Relaxed point defects in ZnSiK2Se4 (I-42m)

Each is one defect in a periodic cell, named by the atoms that it adds and removes. Nearby atoms may have rearranged, and its site needn't be the most stable one. Unless it was free, the lattice is the bulk crystal's, which may come from another functional.

One Se vacancy (K12Se23Si6Zn6, charge +2), loosely relaxed in r2SCAN:
47
Lattice="4.0103 4.0103 9.6763 -4.0103 -4.0103 9.6763 8.0206 -8.0206 0" pbc="T T T"
Se 5.304 -5.259 1.429
Se 2.768 -2.715 1.429
Zn 4.03 -3.994 3.178
Si -0.306 -0.31 3.689
Se 6.734 -6.743 4.818
Se 1.274 -1.297 4.819
Se 2.777 -5.242 4.941
Se 5.277 -2.751 4.943
K 3.933 -8.013 6.435
K 0.008 -4.096 6.436
Si 4.025 -3.999 6.409
K 8.037 -3.897 6.462
K 4.126 0.013 6.46
Zn 0.051 0.046 6.649
Se 5.281 -5.259 7.866
Se 2.768 -2.74 7.867
Se 1.265 -6.767 8.164
Se 6.793 -1.23 8.194
Se -1.238 -1.238 8.277
Se 1.311 1.301 8.329
Zn 11.716 -4.32 9.368
K 4.004 -7.836 9.624
K 0.187 -4.022 9.621
Zn 4.014 -4.01 9.636
Si 0.025 -7.997 9.65
K 7.859 -3.977 9.67
K 4.049 -0.164 9.671
Si 0.015 0.01 9.75
Se 6.752 -6.764 11.182
Se 1.256 -1.279 11.182
Se 2.772 -5.248 11.415
Se 5.263 -2.765 11.398
Se 10.887 -5.146 11.486
K 3.966 -7.949 12.892
K 0.072 -4.057 12.892
Si 4.023 -4.001 12.883
K 7.934 -3.949 12.881
K 4.076 -0.087 12.88
Zn 0.001 -0.004 12.905
Se 5.272 -5.273 14.339
Se 2.754 -2.75 14.34
Se 6.758 -9.281 14.649
Se 1.275 1.265 14.627
Zn 4.016 -4.009 16.091
Si 0.013 0.012 16.066
Se 6.765 -6.741 17.554
Se 1.274 -1.259 17.558

One Se vacancy (K12Se23Si6Zn6, charge -2), relaxed in r2SCAN:
47
Lattice="4.0103 4.0103 9.6763 -4.0103 -4.0103 9.6763 8.0206 -8.0206 0" pbc="T T T"
Si 4.008 -4.012 0.024
Se 5.28 -5.251 1.492
Se 2.774 -2.746 1.504
Zn 4.01 -4.025 3.268
Si 0.221 0.169 3.303
Se 6.66 -6.755 4.838
Se 1.277 -1.413 4.864
Se 2.746 -5.286 5.009
Se 5.245 -2.788 5.022
K 4.039 -8.06 6.395
K 7.96 -4.09 6.434
K -0.046 -4.018 6.407
Zn -0.048 -0.069 6.402
K 3.943 -0.064 6.445
Si 3.988 -4.039 6.492
Se 5.239 -5.289 7.967
Se 2.734 -2.789 7.965
Se 6.724 -9.308 8.189
Se 1.21 -6.801 8.182
Se 1.223 1.209 8.181
Se 6.745 -1.273 8.284
K 3.964 -8.025 9.585
K -0.062 -4.045 9.6
Si -0.036 -0.036 9.621
Zn 3.988 -4.029 9.711
K 8.464 -4.037 9.674
K 3.989 0.42 9.683
Zn 4.604 -11.345 10.144
Se 6.735 -6.784 11.082
Se 1.225 -1.3 11.079
Se 2.706 -5.301 11.447
Se 5.239 -2.784 11.453
Se 2.877 2.859 11.58
K 4.11 -8.304 12.826
K 8.072 -4.083 12.882
Si 3.971 -4.047 12.895
K -0.267 -3.932 12.853
Zn -0.017 -0.022 12.855
K 3.942 0.036 12.889
Se 5.213 -5.323 14.352
Se 2.701 -2.805 14.356
Se -1.288 -1.292 14.583
Se 1.231 1.22 14.567
Si 7.996 -8.036 16.082
Zn 3.945 -4.083 16.118
Se 6.695 -6.714 17.357
Se 1.275 -1.309 17.386

One Zn vacancy (K12Se24Si6Zn5, charge -2), relaxed in r2SCAN:
47
Lattice="4.0103 4.0103 9.6763 -4.0103 -4.0103 9.6763 8.0206 -8.0206 0" pbc="T T T"
Si 4.013 -4.005 0.069
Se 5.255 -5.257 1.556
Se 2.765 -2.759 1.555
Si 8.023 -8.015 3.212
Zn 4.008 -4.01 3.303
Se 6.747 -6.739 4.711
Se 1.275 -1.273 4.712
Se 2.754 -5.258 5.043
Se 5.265 -2.758 5.035
K 4.059 -8.011 6.436
Zn 8.019 -8.017 6.383
K 8.013 -4.052 6.437
K 0.008 -3.957 6.438
K 3.968 -0.004 6.436
Si 4.012 -4.007 6.512
Se 5.27 -5.269 7.956
Se 2.755 -2.744 7.955
Se 6.774 -9.259 8.147
Se 1.249 1.248 8.139
Se 1.252 -6.773 8.28
Se 6.77 -1.24 8.287
Si 8.024 -8.014 9.613
K 3.99 -8.48 9.667
K -0.465 -4.025 9.666
Zn 4.009 -4.01 9.699
K 8.491 -3.992 9.665
K 4.027 0.471 9.667
Se 6.758 -6.749 11.045
Se 1.265 -1.264 11.045
Se 2.753 -5.259 11.441
Se 5.269 -2.758 11.433
Se 10.733 -5.303 11.627
Se -2.711 -2.711 11.616
Zn 8.019 -8.021 12.839
K 4.075 -7.987 12.895
K 7.991 -4.068 12.898
Si 4.012 -4.006 12.901
K 0.029 -3.944 12.898
K 3.951 -0.029 12.896
Se 5.257 -5.255 14.385
Se 2.766 -2.757 14.385
Se 6.769 -9.266 14.568
Se 1.248 1.247 14.566
Si 0 0 16.084
Zn 4.01 -4.007 16.17
Se 6.711 -6.701 17.35
Se 1.317 -1.312 17.351

One Zn vacancy (K12Se24Si6Zn5, charge -1, atomic moments summing to 0.6 μB), relaxed in r2SCAN:
47
Lattice="4.0103 4.0103 9.6763 -4.0103 -4.0103 9.6763 8.0206 -8.0206 0" pbc="T T T"
Si 4.012 -4.005 0.069
Se 5.261 -5.262 1.544
Se 2.762 -2.751 1.544
Si 8.022 -8.017 3.3
Zn 4.009 -4.01 3.298
Se 6.749 -6.736 4.742
Se 1.275 -1.276 4.743
Se 2.758 -5.255 5.044
Se 5.264 -2.759 5.033
K 4.056 -7.997 6.439
Zn 8.019 -8.019 6.427
K 7.997 -4.054 6.435
K 0.022 -3.955 6.433
K 3.97 -0.021 6.441
Si 4.014 -4.004 6.515
Se 5.267 -5.269 7.964
Se 2.753 -2.748 7.965
Se 6.766 -9.271 8.166
Se 1.258 1.258 8.156
Se 1.252 -6.776 8.276
Se 6.769 -1.239 8.284
Si 8.024 -8.014 9.614
K 3.983 -8.371 9.662
K -0.324 -4.032 9.66
Zn 4.008 -4.011 9.711
K 8.357 -3.985 9.661
K 4.034 0.366 9.663
Se 6.754 -6.748 11.043
Se 1.271 -1.264 11.043
Se 5.265 -2.756 11.448
Se 2.756 -5.26 11.459
Se 10.776 -5.246 11.6
Se -2.758 -2.772 11.586
Zn 8.019 -8.02 12.8
K 4.048 -7.976 12.895
K 0.046 -3.984 12.9
Si 4.013 -4.005 12.917
K 7.971 -4.027 12.899
K 3.981 -0.043 12.895
Se 5.26 -5.261 14.4
Se 2.761 -2.754 14.401
Se 9.273 -6.747 14.513
Se -1.252 -1.27 14.522
Si 8.022 -8.015 15.993
Zn 4.009 -4.009 16.175
Se 6.74 -6.753 17.346
Se 1.283 -1.258 17.347

One Si vacancy (K12Se24Si5Zn6, charge -4), loosely relaxed in r2SCAN:
47
Lattice="4.0103 4.0103 9.6763 -4.0103 -4.0103 9.6763 8.0206 -8.0206 0" pbc="T T T"
Si 4.011 -4.009 0.049
Zn -0.003 -0.002 0.35
Se 5.257 -5.263 1.506
Se 2.762 -2.76 1.506
Zn 4.007 -4.014 3.319
Se 6.538 -6.533 4.922
Se 1.482 -1.488 4.924
Se 2.756 -5.261 5.077
Se 5.263 -2.764 5.068
Zn 0 0.001 6.027
K 4.111 -7.986 6.438
K 7.982 -4.108 6.442
K 0.034 -3.912 6.442
K 3.915 -0.041 6.438
Si 4.01 -4.01 6.549
Se 6.799 -9.238 8.04
Se 1.227 1.221 8.038
Se 5.244 -5.251 8.067
Se 2.774 -2.772 8.068
Se 1.25 -6.777 8.248
Se 6.773 -1.246 8.254
Si 0.001 0.002 9.518
K 4.088 -8.139 9.633
K 8.138 -4.09 9.635
K -0.118 -3.935 9.634
K 3.931 0.115 9.634
Zn 4.006 -4.015 9.798
Se 6.768 -6.766 11.053
Se -2.566 -2.569 11.131
Se 1.25 -1.257 11.052
Se 2.564 2.564 11.137
Se 5.284 -2.751 11.546
Se 2.734 -5.275 11.558
Zn -0.004 -0.005 12.808
K 4.055 -8.371 12.881
K 8.377 -4.054 12.884
K -0.359 -3.968 12.884
K 3.969 0.35 12.883
Si 4.012 -4.01 12.969
Se 5.271 -5.281 14.412
Se 2.749 -2.742 14.411
Se 6.784 -9.255 14.626
Se 1.232 1.227 14.616
Zn 4.01 -4.011 16.15
Si -0.001 -0.001 16.136
Se 6.747 -6.745 17.515
Se 1.274 -1.279 17.513

One Si vacancy (K12Se24Si5Zn6, charge -3, atomic moments summing to 0.6 μB), relaxed in r2SCAN:
47
Lattice="4.0103 4.0103 9.6763 -4.0103 -4.0103 9.6763 8.0206 -8.0206 0" pbc="T T T"
Si 4.011 -4.01 0.026
Zn 0.002 0.001 0.193
Se 5.263 -5.263 1.481
Se 2.754 -2.76 1.48
Zn 4.004 -4.016 3.28
Se 6.608 -6.568 4.902
Se 1.415 -1.454 4.901
Se 2.766 -5.269 5.043
Se 5.252 -2.758 5.029
Zn 0.002 -0.001 6.123
K 4.108 -7.989 6.439
K 7.983 -4.077 6.443
K 0.034 -3.94 6.447
K 3.921 -0.036 6.436
Si 4.012 -4.01 6.51
Se 5.248 -5.247 8.029
Se 2.772 -2.776 8.028
Se -1.21 -1.212 8.143
Se 1.247 -6.776 8.224
Se 6.774 -1.246 8.228
Se 1.223 1.221 8.157
K 4.046 -8.054 9.648
Si -0.001 -0.001 9.637
K -0.053 -3.972 9.652
K 8.057 -4.044 9.653
K 3.982 0.012 9.651
Zn 4.01 -4.012 9.772
Se 5.423 -10.593 11.08
Se 6.767 -6.758 11.128
Se 1.253 -1.264 11.129
Se 2.588 2.561 11.064
Se 2.737 -5.271 11.529
Se 5.284 -2.752 11.521
K 4.057 -8.312 12.881
K 8.361 -4.052 12.884
K -0.345 -3.968 12.882
Si 4.011 -4.009 12.95
Zn -0.002 -0.002 12.88
K 3.966 0.287 12.884
Se 5.275 -5.28 14.387
Se 2.742 -2.743 14.388
Se 6.771 -9.263 14.66
Se 1.247 1.237 14.653
Zn 4.01 -4.011 16.128
Si -0.001 -0.001 16.145
Se 6.749 -6.744 17.531
Se 1.267 -1.282 17.531

One interstitial Se atom (K12Se25Si6Zn6, charge -2), relaxed in r2SCAN:
49
Lattice="4.0103 4.0103 9.6763 -4.0103 -4.0103 9.6763 8.0206 -8.0206 0" pbc="T T T"
Se 2.693 -2.658 1.56
Se 5.123 -5.136 1.849
Si 7.994 -7.953 3.133
Zn 3.904 -3.787 3.371
Se 6.755 -6.712 4.639
Se 1.211 -1.201 4.616
Se 2.711 -5.17 5.087
Se 5.278 -2.701 5.147
Zn 7.973 -7.975 6.37
Si 3.981 -3.954 6.546
K 0.065 -3.941 6.481
K 8.265 -3.895 6.499
K 3.899 -0.06 6.479
K 3.557 -7.886 6.589
Se 5.225 -5.263 7.959
Se 2.704 -2.715 7.997
Se 6.672 -9.175 8.113
Se 9.201 -6.675 8.124
Se 1.034 -6.395 8.389
Se 6.228 -1.029 8.454
Si 7.986 -7.995 9.56
K 3.817 -7.989 9.728
Zn 3.946 -4 9.719
K -0.243 -3.905 9.712
K 7.729 -3.888 9.739
Si 8.023 -0.081 9.679
K 3.822 0.316 9.762
Se 1.267 -1.306 10.912
Se 6.763 -6.8 11.093
Se 5.221 -10.727 11.33
Se 10.736 -5.108 11.294
Se 2.753 -5.29 11.473
Se 5.225 -2.799 11.477
Zn 0.08 -0.102 12.706
K 3.973 -8.028 12.923
K 0.081 -4.096 12.89
K 4.212 -0.106 12.872
Si 4.072 -4.123 12.956
K 8.067 -4 12.96
Se 5.394 -5.405 14.267
Se 1.589 0.998 14.285
Se 2.868 -2.922 14.484
Se -1.031 -1.438 14.458
Si 0.483 -0.334 15.798
Zn 3.999 -4.158 16.44
Se 7.437 -6.941 17.106
Se 1.498 -1.539 17.461
Se 5.324 -5.564 18.08
Zn 0.112 -0.06 19.133

One interstitial Se atom (K12Se25Si6Zn6, charge -1, atomic moments summing to 0.7 μB), loosely relaxed in r2SCAN:
49
Lattice="4.0103 4.0103 9.6763 -4.0103 -4.0103 9.6763 8.0206 -8.0206 0" pbc="T T T"
Se 2.744 -2.638 1.532
Se 5.152 -5.182 1.612
Si 0.04 0.023 3.214
Zn 3.987 -3.847 3.273
Se 6.746 -6.78 4.658
Se 1.272 -1.23 4.703
Se 2.734 -5.193 4.994
Se 5.269 -2.707 5.079
K 7.968 -4.282 6.349
Zn 8 -8.035 6.439
K 3.88 -7.937 6.38
K 0.06 -4.028 6.465
Si 3.96 -3.96 6.475
K 3.934 0.016 6.473
Se 5.159 -5.274 7.93
Se 2.693 -2.698 7.923
Se 6.746 -9.239 8.196
Se 9.207 -6.706 8.198
Se 1.114 -6.595 8.277
Se 6.247 -0.991 8.442
K 3.828 -7.996 9.648
Si 8 -8.017 9.655
Zn -3.741 -4.127 9.668
K 7.644 -4.059 9.721
K -0.036 -3.965 9.709
Zn 3.912 -3.957 9.679
Si 7.945 -0.027 9.65
K 3.799 0.242 9.784
Se 1.26 -1.276 11.077
Se 6.729 -6.823 11.154
Se 2.724 -5.245 11.431
Se 10.813 -5.168 11.385
Se 5.181 -2.699 11.396
Se -2.692 -2.729 11.475
K 8.052 -3.929 12.834
K 3.97 -7.984 12.866
K 0.055 -3.999 12.937
Si 4.041 -4.026 12.875
Zn 0.063 -0.014 12.85
K 4.142 -0.008 12.902
Se 5.377 -5.3 14.179
Se 2.83 -2.837 14.428
Se 1.493 1.176 14.47
Se -1.098 -1.235 14.67
Si 0.383 -0.105 16.018
Zn 4.091 -4.157 16.197
Se 7.525 -6.711 17.513
Se 1.468 -1.45 17.544
Se 4.953 -5.931 17.695

One interstitial K atom (K13Se24Si6Zn6, charge +1), relaxed in r2SCAN:
49
Lattice="4.0103 4.0103 9.6763 -4.0103 -4.0103 9.6763 8.0206 -8.0206 0" pbc="T T T"
Zn 8 -7.997 0.096
Si 3.907 -3.854 0.242
Se 5.273 -5.172 1.497
Se 2.76 -2.599 1.744
Si 0.049 -0.045 3.223
Zn 4.104 -3.929 3.366
Se 6.8 -6.838 4.677
Se 1.305 -1.31 4.666
Se 2.846 -5.245 5.054
Se 5.442 -2.788 5.143
K 4.16 -8.078 6.356
K 8.057 -4.566 6.419
Zn 0.006 -0.141 6.426
Si 4.087 -4.025 6.542
K 0.13 -3.866 6.456
K 3.841 -0.105 6.47
Se 5.285 -5.321 8.002
Se 2.797 -2.766 7.96
Se -1.264 -1.356 8.165
Se 1.268 1.138 8.154
Se 1.105 -6.678 8.35
Se 6.414 -0.98 8.608
K 3.994 -7.978 9.634
Si 0.019 -0.118 9.616
Zn 4.011 -3.991 9.732
K 7.921 -4.027 9.674
K -0.009 -3.985 9.75
K 3.823 0.164 9.83
Se 6.804 -6.852 11.021
Se 1.276 -1.347 11.104
Se -2.731 -2.777 11.444
Se 5.238 -2.655 11.41
Se 10.761 -5.253 11.454
Se 2.789 -5.248 11.468
K 4.028 -8.031 12.849
K 8.135 -3.701 12.797
Zn 0.02 -0.016 12.791
Si 4.22 -4.104 12.866
K 0.149 -3.971 12.962
K 4.03 -0.084 12.962
Se 5.764 -5.443 13.74
Se 2.902 -2.869 14.417
Se -1.175 -1.312 14.595
Se 1.315 1.181 14.575
Si 0.08 -0.062 16.004
K 4.547 -5.361 16.311
Zn 2.943 -2.943 16.858
Se 6.871 -6.901 17.574
Se 1.291 -1.279 17.579

One interstitial Zn atom (K12Se24Si6Zn7, charge +2), relaxed in r2SCAN:
49
Lattice="4.0103 4.0103 9.6763 -4.0103 -4.0103 9.6763 8.0206 -8.0206 0" pbc="T T T"
Si 4.061 -4.019 0.068
Se 2.808 -2.773 1.547
Se 5.301 -5.274 1.551
Si 0.047 -0.012 3.189
Zn 4.044 -4.031 3.321
Se 6.811 -6.768 4.641
Se 1.308 -1.273 4.643
Se 2.794 -5.269 5.087
Se 5.302 -2.779 5.074
K 4.044 -8.025 6.428
K 0.049 -4.021 6.428
K 8.056 -4.024 6.431
Zn 0.036 -0.02 6.354
K 4.062 -0.022 6.426
Si 4.057 -4.026 6.542
Se 5.391 -5.369 7.876
Se 2.724 -2.686 7.876
Se -1.218 -1.274 8.127
Se 1.311 1.242 8.113
Se 1.301 -6.784 8.269
Se 6.816 -1.264 8.282
Si 0.047 -0.008 9.497
K 3.981 -8.309 9.627
K -0.217 -4.1 9.622
K 8.349 -3.954 9.626
K 4.128 0.259 9.623
Zn 5.089 -5.062 10.208
Zn 3.038 -3.001 10.211
Se 6.835 -6.79 11.08
Se 1.291 -1.253 11.073
Se 2.849 -5.23 11.422
Se -2.711 -2.78 11.392
Se 5.273 -2.824 11.412
Se 2.81 2.746 11.399
K 4.041 -8.079 12.898
K 0.003 -4.042 12.897
K 8.117 -4.005 12.901
K 4.082 0.03 12.897
Si 4.064 -4.027 13.043
Zn 0.062 -0.016 12.959
Se 5.332 -5.303 14.398
Se 2.789 -2.751 14.39
Se -1.21 -1.268 14.614
Se 1.311 1.246 14.617
Si 0.051 -0.014 16.076
Zn 4.055 -4.024 16.211
Se 6.817 -6.779 17.522
Se 1.304 -1.271 17.524
Zn 0.046 -0.02 19.304

One interstitial Si atom (K12Se24Si7Zn6, charge +4), loosely relaxed in r2SCAN:
49
Lattice="4.0103 4.0103 9.6763 -4.0103 -4.0103 9.6763 8.0206 -8.0206 0" pbc="T T T"
Si 4.098 -4.088 0.118
Zn 0.484 -0.495 0.347
Se 2.779 -2.768 1.328
Se 5.328 -5.33 1.491
Zn 4.057 -4.061 3.31
Si 0.035 -0.031 3.261
Se 6.787 -6.783 4.651
Se 1.285 -1.288 4.696
Se 2.778 -5.279 5.049
Se 5.278 -2.781 5.042
K 4.417 -7.917 6.439
K 7.905 -4.409 6.444
K 0.052 -3.694 6.417
K 3.696 -0.054 6.417
Si 4.034 -4.032 6.528
Zn 0.031 -0.03 6.471
Se 1.312 -6.985 8.002
Se 5.263 -5.272 8.036
Se 2.782 -2.784 8.003
Se 6.987 -1.299 8.014
Se -1.222 -1.269 8.235
Se 1.273 1.225 8.229
K 4.151 -8.081 9.723
K 8.071 -4.15 9.724
K 0.138 -3.903 9.701
K 3.905 -0.14 9.701
Si 0.006 0 9.705
Zn 4.028 -4.033 9.773
Se 6.745 -6.744 11.14
Se 1.254 -1.256 11.174
Se -2.676 -2.819 11.465
Se 5.278 -2.763 11.55
Se 2.813 2.678 11.478
Se 2.755 -5.274 11.556
Zn 7.994 -8.014 12.829
K 3.994 -8.043 12.914
K -0.009 -4.1 12.92
K 8.042 -3.996 12.915
Si 3.919 -3.917 12.943
K 4.108 0.007 12.915
Se 2.612 -2.604 14.3
Se 5.279 -5.285 14.408
Se 6.699 -9.253 14.599
Se 9.255 -6.715 14.582
Si 7.955 -7.953 15.891
Si 5.096 -5.095 16.636
Zn 2.937 -2.933 16.602
Se 6.614 -6.613 17.496
Se 1.199 -1.196 17.499

One interstitial Si atom (K12Se24Si7Zn6, charge +3, atomic moments summing to 0.6 μB), loosely relaxed in r2SCAN:
49
Lattice="4.0103 4.0103 9.6763 -4.0103 -4.0103 9.6763 8.0206 -8.0206 0" pbc="T T T"
Zn 0.078 -0.081 0.097
Si 4.038 -4.027 0.181
Se 5.313 -5.312 1.49
Se 2.758 -2.755 1.484
Si 0.029 -0.026 3.188
Zn 4.037 -4.04 3.341
Se 6.791 -6.79 4.623
Se 1.281 -1.284 4.631
Se 2.787 -5.292 5.076
Se 5.295 -2.793 5.069
K 4.371 -7.969 6.421
K 7.963 -4.37 6.423
K 0.107 -3.719 6.408
K 3.723 -0.111 6.407
Zn 0.026 -0.029 6.414
Si 4.045 -4.043 6.547
Se 5.287 -5.293 8.035
Se 2.797 -2.796 8.03
Se 1.217 -6.825 8.146
Se 6.854 -1.219 8.146
Se -1.226 -1.265 8.189
Se 1.27 1.222 8.182
K 4.11 -8.049 9.698
K 8.05 -4.114 9.699
K 0.022 -3.938 9.69
Si 0.023 -0.02 9.659
K 3.941 -0.029 9.689
Zn 4.039 -4.052 9.791
Se 6.778 -6.776 11.116
Se 1.283 -1.286 11.107
Se -2.72 -2.778 11.403
Se 2.774 2.724 11.411
Se 2.776 -5.291 11.573
Se 5.287 -2.784 11.562
Zn 0.025 -0.032 12.805
K 4.05 -8.042 12.911
K 0.005 -4.035 12.892
K 8.034 -4.046 12.912
K 4.038 -0.007 12.891
Si 3.955 -3.956 12.984
Se 2.637 -2.634 14.312
Se 5.278 -5.284 14.486
Se -1.238 -1.297 14.573
Se 1.294 1.23 14.567
Si 0.065 -0.068 15.921
Zn 2.949 -2.944 16.636
Si 5.083 -5.064 16.781
Se 6.859 -6.859 17.532
Se 1.285 -1.289 17.539

Se in place of one K atom (K11Se25Si6Zn6, charge +1), loosely relaxed in r2SCAN:
48
Lattice="4.0103 4.0103 9.6763 -4.0103 -4.0103 9.6763 8.0206 -8.0206 0" pbc="T T T"
Zn 0.227 -0.35 0.168
Se 5.429 -5.151 1.062
Se 2.785 -2.781 1.395
Si 0.099 -0.103 3.297
Zn 3.639 -3.565 3.479
Se 6.861 -6.781 4.668
Se 1.317 -1.337 4.796
Se 2.775 -5.19 5.019
Se 5.262 -2.664 4.986
K 7.957 -3.998 6.248
Zn 8.003 -8.025 6.513
K 0.027 -3.889 6.479
Si 4.043 -3.928 6.5
K 3.971 0.036 6.478
K 4.036 -7.821 6.616
Se 5.318 -5.177 7.906
Se 2.768 -2.692 7.947
Se 1.163 -6.567 8.047
Se 6.752 -1.185 8.098
Se 9.251 -6.747 8.244
Se 6.712 -9.213 8.286
Se 3.279 -9.212 9.34
K 7.833 -4.021 9.648
Si 7.988 -7.966 9.74
Zn 4.028 -4.004 9.682
K 0.109 -3.91 9.71
K 3.963 -0.101 9.698
Se 6.795 -6.671 11.205
Se 1.233 -1.197 11.21
Se 2.775 -5.215 11.42
Se 5.301 -2.712 11.426
Se -2.583 -2.995 11.508
Se 2.789 2.673 11.54
K 4.146 -8.052 12.467
Zn 8.042 -7.902 12.945
K 0.1 -3.965 12.949
Si 4.027 -3.971 12.87
K 3.99 -0.029 12.932
K 8.06 -3.97 12.964
Se 5.273 -5.244 14.334
Se 2.755 -2.689 14.306
Se -1.203 -1.203 14.741
Se 9.296 -6.676 14.771
Zn 4.003 -3.936 16.013
Si 0.178 -0.072 16.124
Se 1.406 -1.321 17.588
Se 6.673 -7.157 17.753
Si 3.987 -3.859 19.099

Se in place of one K atom (K11Se25Si6Zn6, charge +3), relaxed in r2SCAN:
48
Lattice="4.0103 4.0103 9.6763 -4.0103 -4.0103 9.6763 8.0206 -8.0206 0" pbc="T T T"
Se 5.49 -5.389 1.29
Se 2.906 -2.859 1.404
Si 7.796 -7.962 3.194
Zn 3.742 -3.611 3.51
Se 1.28 -1.035 4.479
Se 6.649 -6.672 4.643
Se 2.789 -5.185 5.04
Se 5.255 -2.608 5.047
K 7.883 -4.015 6.337
Zn 7.95 -7.921 6.416
K 0.142 -3.851 6.43
Si 4.044 -3.927 6.531
K 3.972 0.053 6.503
K 4.141 -7.911 6.611
Se 5.281 -5.204 7.947
Se 2.763 -2.68 7.956
Se 6.716 -9.263 8.214
Se 1.511 -6.883 8.231
Se 9.219 -6.795 8.203
Se 6.861 -1.263 8.17
Se 3.5 -9.447 9.63
Zn 3.979 3.41 9.611
Si 7.941 -7.997 9.709
K 7.827 -4.101 9.66
K 0.215 -4.027 9.656
Zn 4.037 -3.996 9.72
K 4.019 -0.226 9.698
Se 5.022 -10.701 11.24
Se 6.691 -6.74 11.155
Se 1.18 -1.222 11.182
Se 10.628 -5.286 11.416
Se 2.737 -5.103 11.493
Se 5.316 -2.703 11.464
K 3.989 -7.768 12.686
Zn 7.999 -7.884 12.888
Si 4.052 -3.928 12.947
K 4.01 -0.011 12.888
K 7.907 -4.005 12.971
K 0.166 -3.809 12.964
Se 5.297 -5.27 14.362
Se 2.863 -2.659 14.469
Se 1.384 1.324 14.641
Se 6.799 -9.134 14.802
Si 0.296 -0.024 16.042
Zn 4.139 -3.991 16.111
Se 6.733 -6.959 17.533
Se 1.46 -1.275 17.575
Si 4.129 -4.046 19.219

Se in place of one K atom (K11Se25Si6Zn6, charge -1), relaxed in r2SCAN:
48
Lattice="4.0103 4.0103 9.6763 -4.0103 -4.0103 9.6763 8.0206 -8.0206 0" pbc="T T T"
Se 2.579 -2.602 1.403
Se 4.673 -5.251 1.458
Si 0.113 -0.035 3.15
Zn 3.774 -3.785 3.272
Se 6.938 -6.766 4.623
Se 1.344 -1.331 4.616
Se 5.248 -2.704 4.902
Se 2.737 -5.2 5.022
K 7.996 -4.101 6.232
K -0.023 -3.991 6.407
Si 4.027 -3.935 6.424
Zn 0.056 -0.049 6.356
K 3.967 0.033 6.373
Se 5.346 -5.132 7.854
Se 2.77 -2.703 7.9
Se -1.093 -1.325 8.138
Se 6.615 -1.173 8.081
Se 1.323 1.246 8.091
Se 1.099 -6.702 8.182
K 4.024 -8.02 8.302
Si 7.749 0.147 9.543
K 0.074 -3.991 9.623
Zn 4.056 -3.963 9.642
K 8.095 -4.035 9.641
Zn 11.822 -3.935 9.569
Si 0.118 -0.023 9.567
K 3.976 0.075 9.61
Se 3.015 -9.736 10.869
Se 6.907 -6.759 11
Se 1.369 -1.287 11.033
Se -2.539 -2.911 11.349
Se 2.789 -5.243 11.369
Se 5.308 -2.76 11.425
Se 2.798 2.713 11.43
K 4.415 -7.807 12.682
K 0.104 -4.022 12.848
Zn 0.119 -0.01 12.767
Si 3.999 -3.98 12.855
K 4.009 -0.016 12.853
K 8.076 -3.998 13.319
Se 2.726 -2.691 14.283
Se 5.218 -5.202 14.371
Se -1.181 -1.329 14.44
Se 1.29 1.207 14.57
Si -0.009 -0.072 15.956
Zn 3.935 -3.943 16.056
Se 6.636 -6.889 17.289
Se 1.209 -1.237 17.522

Se in place of one K atom (K11Se25Si6Zn6, charge -3), loosely relaxed in r2SCAN:
48
Lattice="4.0103 4.0103 9.6763 -4.0103 -4.0103 9.6763 8.0206 -8.0206 0" pbc="T T T"
Se 2.651 -2.725 1.489
Se 5.016 -5.329 1.604
Si 0.109 -0.102 3.223
Zn 3.802 -4.072 3.27
Se 6.871 -6.838 4.676
Se 1.283 -1.431 4.708
Se 5.214 -2.773 4.935
Se 2.696 -5.262 5.143
K 8.116 -4.022 6.262
Zn 0.08 -0.108 6.437
K 3.99 -0.01 6.435
K -0.128 -4.029 6.488
Si 4.032 -3.958 6.496
K 4.129 -7.917 6.716
Se 5.374 -5.135 7.907
Se 2.76 -2.735 7.969
Se 1.075 -6.71 8.241
Se -1.133 -1.305 8.166
Se 6.71 -1.264 8.24
Se 1.294 1.271 8.152
Se 3.803 -8.422 9.613
K 8.142 -3.961 9.625
Si 0.034 0.007 9.618
Zn 4.046 -11.807 9.651
Zn 4.025 -4.081 9.702
K -0.035 -4.022 9.696
Si 7.953 -0.006 9.733
K 4.006 0.076 9.663
Se 6.884 -6.702 11.079
Se 1.305 -1.275 11.065
Se 2.788 2.778 11.424
Se 2.738 -5.253 11.453
Se -2.608 -2.914 11.493
Se 5.23 -2.76 11.484
K 4.064 -8.086 12.534
Zn 0.005 -0.034 12.823
K 0.033 -4.141 12.905
Si 3.932 -3.992 12.921
K 3.892 -0.016 12.904
K 8.017 -4.083 13.023
Se 5.182 -5.232 14.405
Se 2.672 -2.719 14.371
Se -1.252 -1.442 14.408
Se 9.157 -6.849 14.65
Si 7.772 -8.101 16.093
Zn 3.923 -3.939 16.178
Se 6.835 -6.569 17.627
Se 1.135 -1.285 17.572

Se in place of one K atom (K11Se25Si6Zn6, charge +2, atomic moments summing to 0.7 μB), loosely relaxed in r2SCAN:
48
Lattice="4.0103 4.0103 9.6763 -4.0103 -4.0103 9.6763 8.0206 -8.0206 0" pbc="T T T"
Zn 0.235 -0.194 0.298
Se 5.482 -5.383 1.14
Se 2.924 -2.859 1.423
Si 0.062 -0.077 3.363
Zn 3.637 -3.593 3.57
Se 6.783 -6.848 4.742
Se 1.351 -1.351 4.763
Se 5.253 -2.631 5.045
Se 2.798 -5.225 5.106
K 7.843 -4.19 6.203
K 0.001 -3.974 6.499
Si 4.039 -3.906 6.543
Zn 0.01 -0.074 6.505
K 3.965 0.107 6.496
K 4.211 -7.835 6.847
Se 5.311 -5.097 8.01
Se 2.748 -2.674 7.983
Se 1.304 -6.706 8.107
Se 6.799 -1.227 8.142
Se 1.26 1.242 8.192
Se -1.225 -1.285 8.285
Se 3.312 -9.924 9.37
K 8.017 -4.056 9.598
K 0.072 -3.987 9.707
Zn 4.052 -3.897 9.738
Si 0.022 0.021 9.698
K 4.038 -0.015 9.705
Se 6.822 -6.686 11.113
Se 1.288 -1.226 11.162
Se 2.732 -5.087 11.431
Se 5.327 -2.654 11.472
Se 2.817 2.711 11.544
Se -2.596 -2.83 11.673
K 4.085 -7.9 12.398
Zn 8.063 -7.92 12.846
Si 3.984 -3.855 12.887
K 3.996 -0.013 12.94
K 7.987 -4.045 13.029
K 0.114 -3.938 12.982
Se 5.151 -5.272 14.289
Se 2.75 -2.631 14.391
Se 6.752 -9.189 14.578
Se 1.318 1.303 14.638
Si 8.033 -7.966 15.98
Zn 4.006 -3.96 16.058
Se 6.395 -6.566 16.952
Se 1.134 -1.092 17.619
Si 4.112 -3.99 19.152
